Relaxed surfaces of Zn4Pt4MgNi (P-1)

Miller indices refer to the conventional cell with roughly a = 4.5 Å, b = 5.7 Å, c = 10.9 Å, alpha = 90.0°, beta = 89.8°, gamma = 90.0°. A slab's termination, or an adsorbate's site, needn't be the most stable one. Unless it was free, the lattice is the bulk crystal's, which may come from another functional.

A (001) slab (2 Mg, 2 Ni, 8 Pt and 8 Zn atoms), relaxed in r2SCAN with the first 8 atoms held:
20
Lattice="4.4757 0 0 0.0103 5.688 0 0 0 23.0728" pbc="T T F"
Zn 4.374 2.845 5.844
Zn 4.368 5.68 5.861
Pt 2.12 1.427 5.996
Pt 2.125 4.255 5.992
Pt 4.078 1.437 8.134
Zn 1.825 2.856 8.176
Pt 4.098 4.244 8.184
Mg 1.833 5.676 8.161
Zn 3.62 2.851 10.338
Ni 1.373 4.245 10.347
Zn 3.657 5.683 10.322
Pt 1.414 1.427 10.365
Zn 0.91 0.007 12.443
Ni 3.133 1.416 12.443
Zn 0.914 2.853 12.404
Pt 3.108 4.29 12.42
Pt 0.558 1.453 14.491
Pt 0.594 4.23 14.529
Zn 2.811 2.818 14.643
Mg 2.823 5.68 14.915

A (001) slab with H added as an adsorbate (1 H, 4 Mg, 4 Ni, 16 Pt and 16 Zn atoms), relaxed in r2SCAN with the first 16 atoms held:
41
Lattice="-4.4653 5.688 0 -4.486 -5.688 0 0 0 23.0728" pbc="T T F"
Zn -4.587 -2.843 5.844
Zn -4.577 2.845 5.844
Zn -4.594 -0.008 5.861
Zn -0.118 -0.008 5.861
Pt -6.837 -1.433 5.992
Pt -2.361 -1.433 5.992
Pt -6.832 1.427 5.996
Pt -2.356 1.427 5.996
Pt -4.883 -4.251 8.134
Pt -4.873 1.437 8.134
Zn -2.661 -2.832 8.176
Pt -4.864 -1.444 8.184
Mg -7.129 -0.012 8.161
Mg -2.653 -0.012 8.161
Zn -2.651 2.856 8.176
Pt -4.854 4.244 8.184
Zn -5.338 -2.832 10.341
Ni -7.59 -1.435 10.35
Zn -5.298 -0.002 10.317
Zn -0.834 -0.005 10.327
Zn -5.333 2.848 10.338
Ni -3.112 -1.452 10.355
Pt -7.539 1.418 10.374
Pt -3.06 1.44 10.37
Zn -3.582 -2.863 12.416
Pt -5.866 -1.378 12.423
Pt -1.375 -1.405 12.429
Zn -3.568 0.005 12.431
Ni -5.829 1.409 12.449
Ni -1.347 1.426 12.447
Zn -3.567 2.885 12.404
Zn -8.071 0.016 12.48
Pt -3.85 -1.471 14.509
Pt -3.872 1.471 14.469
Pt -3.876 -4.219 14.59
Pt -3.842 4.213 14.619
Zn -6.106 -2.867 14.654
Zn -6.096 2.823 14.671
Mg -6.05 -0.007 14.895
Mg -1.653 -0.002 14.878
H -8.225 -0.011 15.603

A (001) slab with H added as an adsorbate (1 H, 4 Mg, 4 Ni, 16 Pt and 16 Zn atoms), relaxed in r2SCAN with the first 16 atoms held:
41
Lattice="-4.4653 5.688 0 -4.486 -5.688 0 0 0 23.0728" pbc="T T F"
Zn -4.587 -2.843 5.844
Zn -4.577 2.845 5.844
Zn -4.594 -0.008 5.861
Zn -0.118 -0.008 5.861
Pt -6.837 -1.433 5.992
Pt -2.361 -1.433 5.992
Pt -6.832 1.427 5.996
Pt -2.356 1.427 5.996
Pt -4.883 -4.251 8.134
Pt -4.873 1.437 8.134
Zn -2.661 -2.832 8.176
Pt -4.864 -1.444 8.184
Mg -7.129 -0.012 8.161
Mg -2.653 -0.012 8.161
Zn -2.651 2.856 8.176
Pt -4.854 4.244 8.184
Zn -5.349 -2.838 10.343
Ni -3.11 -1.443 10.343
Zn -5.314 -0.011 10.329
Zn -0.825 -0.002 10.322
Zn -5.33 2.849 10.337
Ni -7.581 -1.447 10.354
Pt -7.541 1.436 10.37
Pt -3.064 1.42 10.372
Zn -3.578 -2.822 12.419
Pt -1.386 -1.396 12.419
Zn -8.027 -0.006 12.437
Ni -5.832 1.415 12.446
Zn -3.552 2.866 12.402
Pt -5.808 -1.411 12.456
Zn -3.574 -0.002 12.45
Ni -1.362 1.405 12.461
Pt -3.969 -4.259 14.486
Pt -3.955 1.476 14.483
Pt -3.918 4.236 14.528
Pt -3.939 -1.437 14.623
Zn -6.177 2.799 14.6
Zn -6.185 -2.874 14.662
Mg -6.176 -0.011 14.928
Mg -1.709 -0.011 14.921
H -3.297 -1.342 16.091

A (001) slab with H added as an adsorbate (1 H, 4 Mg, 4 Ni, 16 Pt and 16 Zn atoms), relaxed in r2SCAN with the first 24 atoms held:
41
Lattice="-4.4653 5.688 0 -4.486 -5.688 0 0 0 23.0728" pbc="T T F"
Mg -6.153 -0.012 5.66
Mg -1.678 -0.012 5.66
Zn -6.166 -2.872 5.934
Zn -6.156 2.816 5.934
Pt -3.908 -1.459 6.036
Pt -3.897 4.229 6.036
Pt -3.943 -4.238 6.073
Pt -3.932 1.45 6.073
Zn -8.049 0.003 8.121
Zn -3.573 0.003 8.121
Ni -5.82 1.414 8.133
Ni -1.344 1.414 8.133
Zn -3.581 -2.835 8.156
Pt -5.858 -1.403 8.161
Pt -1.382 -1.403 8.161
Zn -3.57 2.853 8.156
Ni -7.599 -1.445 10.211
Ni -3.123 -1.445 10.211
Pt -7.544 1.431 10.189
Pt -3.068 1.431 10.189
Zn -5.335 -2.84 10.258
Zn -5.309 -0.005 10.258
Zn -0.833 -0.005 10.258
Zn -5.324 2.848 10.258
Pt -4.879 -4.243 12.445
Zn -2.648 -2.815 12.391
Pt -4.846 -1.439 12.388
Mg -7.117 -0.008 12.41
Pt -4.856 1.437 12.44
Zn -2.639 2.848 12.391
Pt -4.847 4.243 12.393
Mg -2.631 -0.005 12.455
Pt -6.878 -1.459 14.57
Pt -6.871 1.458 14.564
Pt -2.398 -1.441 14.672
Zn -4.703 -0.008 14.678
Zn -0.119 -0.006 14.683
Pt -2.388 1.442 14.668
Zn -4.627 -2.843 14.754
Zn -4.616 2.845 14.753
H -2.619 0.003 15.673

A (001) slab with S added as an adsorbate (4 Mg, 4 Ni, 16 Pt, 1 S and 16 Zn atoms), relaxed in r2SCAN with the first 16 atoms held:
41
Lattice="-4.4653 5.688 0 -4.486 -5.688 0 0 0 23.0728" pbc="T T F"
Zn -4.587 -2.843 5.844
Zn -4.577 2.845 5.844
Zn -4.594 -0.008 5.861
Zn -0.118 -0.008 5.861
Pt -6.837 -1.433 5.992
Pt -2.361 -1.433 5.992
Pt -6.832 1.427 5.996
Pt -2.356 1.427 5.996
Pt -4.883 -4.251 8.134
Pt -4.873 1.437 8.134
Zn -2.661 -2.832 8.176
Pt -4.864 -1.444 8.184
Mg -7.129 -0.012 8.161
Mg -2.653 -0.012 8.161
Zn -2.651 2.856 8.176
Pt -4.854 4.244 8.184
Zn -5.351 -2.845 10.333
Zn -5.317 -0.009 10.331
Zn -0.823 -0.001 10.318
Zn -5.332 2.867 10.342
Ni -7.591 -1.457 10.354
Ni -3.115 -1.426 10.351
Pt -7.535 1.447 10.37
Pt -3.069 1.407 10.375
Zn -3.576 -2.806 12.401
Pt -5.853 -1.428 12.425
Pt -1.405 -1.354 12.432
Zn -8.028 0 12.422
Ni -5.805 1.446 12.442
Zn -3.583 2.824 12.411
Zn -3.61 0.02 12.503
Ni -1.368 1.396 12.454
Pt -3.936 -4.251 14.461
Pt -3.886 4.241 14.505
Zn -6.174 -2.881 14.619
Pt -3.949 -1.507 14.613
Pt -3.965 1.49 14.584
Zn -6.167 2.816 14.595
Mg -6.18 -0.014 15.025
Mg -1.603 -0.017 15.039
S -3.69 -0.003 16.412

A (001) slab with S added as an adsorbate (4 Mg, 4 Ni, 16 Pt, 1 S and 16 Zn atoms), relaxed in r2SCAN with the first 24 atoms held:
41
Lattice="-4.4653 5.688 0 -4.486 -5.688 0 0 0 23.0728" pbc="T T F"
Mg -6.153 -0.012 5.66
Mg -1.678 -0.012 5.66
Zn -6.166 -2.872 5.934
Zn -6.156 2.816 5.934
Pt -3.908 -1.459 6.036
Pt -3.897 4.229 6.036
Pt -3.943 -4.238 6.073
Pt -3.932 1.45 6.073
Zn -8.049 0.003 8.121
Zn -3.573 0.003 8.121
Ni -5.82 1.414 8.133
Ni -1.344 1.414 8.133
Zn -3.581 -2.835 8.156
Pt -5.858 -1.403 8.161
Pt -1.382 -1.403 8.161
Zn -3.57 2.853 8.156
Ni -7.599 -1.445 10.211
Ni -3.123 -1.445 10.211
Pt -7.544 1.431 10.189
Pt -3.068 1.431 10.189
Zn -5.335 -2.84 10.258
Zn -5.309 -0.005 10.258
Zn -0.833 -0.005 10.258
Zn -5.324 2.848 10.258
Zn -2.657 -2.849 12.382
Pt -4.874 -1.465 12.387
Mg -2.661 -0.009 12.4
Pt -4.883 1.468 12.431
Zn -2.643 2.885 12.38
Pt -4.842 4.267 12.403
Pt -4.87 -4.27 12.455
Mg -7.109 -0.003 12.48
Pt -2.392 1.477 14.544
Pt -2.399 -1.475 14.55
Zn -4.559 -2.875 14.713
Pt -6.719 -1.444 14.693
Zn -4.511 -0.004 14.673
Pt -6.7 1.446 14.692
Zn -4.547 2.885 14.714
Zn -0.336 -0.006 14.759
S -7.598 0.012 16.306

A (001) slab with S added as an adsorbate (4 Mg, 4 Ni, 16 Pt, 1 S and 16 Zn atoms), relaxed in r2SCAN with the first 16 atoms held:
41
Lattice="-4.4653 5.688 0 -4.486 -5.688 0 0 0 23.0728" pbc="T T F"
Zn -4.587 -2.843 5.844
Zn -4.577 2.845 5.844
Zn -4.594 -0.008 5.861
Zn -0.118 -0.008 5.861
Pt -6.837 -1.433 5.992
Pt -2.361 -1.433 5.992
Pt -6.832 1.427 5.996
Pt -2.356 1.427 5.996
Pt -4.883 -4.251 8.134
Pt -4.873 1.437 8.134
Zn -2.661 -2.832 8.176
Pt -4.864 -1.444 8.184
Mg -7.129 -0.012 8.161
Mg -2.653 -0.012 8.161
Zn -2.651 2.856 8.176
Pt -4.854 4.244 8.184
Zn -5.31 0.001 10.31
Zn -0.829 -0.014 10.322
Zn -5.326 2.843 10.321
Zn -5.354 -2.828 10.358
Ni -3.116 -1.463 10.35
Ni -7.591 -1.434 10.357
Pt -7.548 1.444 10.376
Pt -3.057 1.416 10.373
Pt -1.389 -1.452 12.417
Pt -5.852 -1.338 12.434
Zn -3.561 -0.046 12.428
Ni -5.825 1.44 12.438
Zn -3.538 2.858 12.39
Zn -3.619 -2.849 12.473
Zn -8.065 0.049 12.455
Ni -1.333 1.359 12.458
Pt -3.911 1.412 14.444
Pt -3.881 4.251 14.498
Pt -4.046 -4.266 14.598
Zn -6.238 -2.881 14.591
Pt -4.037 -1.428 14.627
Zn -6.004 2.808 14.631
Mg -1.716 -0.061 14.931
Mg -6.199 0.031 14.966
S -3.132 -2.839 16.292
